Relaxed point defects in La3Si2 (P4/mbm)

Each is one defect in a periodic cell, named by the atoms that it adds and removes. Nearby atoms may have rearranged, and its site needn't be the most stable one. Unless it was free, the lattice is the bulk crystal's, which may come from another functional.

One interstitial N atom (La36NSi24, net moment 8.3 μB), relaxed in r2SCAN with the lattice free:
61
Lattice="-7.9563 -7.9563 0 -7.9563 7.9563 0 0 0 -13.4102" pbc="T T T"
Si -8.817 -3.152 -13.387
Si -4.785 -0.877 -13.387
Si -11.093 0.88 -13.387
Si -7.061 3.156 -13.387
La -7.939 0.002 -13.295
La -9.238 -5.534 -11.168
La -6.495 -2.619 -11.185
La -10.56 -1.443 -11.185
La -2.403 -1.297 -11.168
N -15.895 0.002 -11.172
La -13.475 1.301 -11.168
La -5.318 1.446 -11.185
La -9.384 2.623 -11.185
La -6.64 5.537 -11.168
La -7.939 0.002 -9.162
Si -8.811 -3.137 -8.989
Si -4.801 -0.87 -8.989
Si -11.077 0.874 -8.989
Si -7.067 3.14 -8.989
Si -7.046 -4.814 -8.933
Si -12.755 -0.891 -8.933
Si -3.123 0.895 -8.933
Si -8.832 4.818 -8.933
La -11.917 -3.976 -8.757
La -15.895 0.002 -8.792
La -11.917 3.98 -8.757
La -9.327 -5.329 -6.689
La -6.57 -2.536 -6.741
La -10.477 -1.367 -6.741
La -2.609 -1.386 -6.689
La -13.27 1.39 -6.689
La -5.402 1.371 -6.741
La -9.308 2.539 -6.741
La -6.551 5.332 -6.689
La -11.917 -3.976 -4.551
La -15.895 0.002 -4.59
La -11.917 3.98 -4.551
Si -7.073 -4.823 -4.478
Si -8.793 -3.088 -4.48
Si -12.764 -0.865 -4.478
Si -4.849 -0.853 -4.48
Si -11.029 0.856 -4.48
Si -3.114 0.868 -4.478
Si -7.085 3.092 -4.48
Si -8.806 4.827 -4.478
La -7.939 0.002 -4.402
La -9.349 -5.349 -2.297
La -2.588 -1.408 -2.297
La -13.29 1.411 -2.297
La -6.53 5.353 -2.297
La -6.551 -2.566 -2.229
La -10.507 -1.387 -2.229
La -5.372 1.39 -2.229
La -9.328 2.569 -2.229
La -11.917 -3.976 -0.142
La -15.895 0.002 -0.098
La -11.917 3.98 -0.142
Si -7.05 -4.823 -0.031
Si -12.764 -0.887 -0.031
Si -3.114 0.891 -0.031
Si -8.828 4.827 -0.031
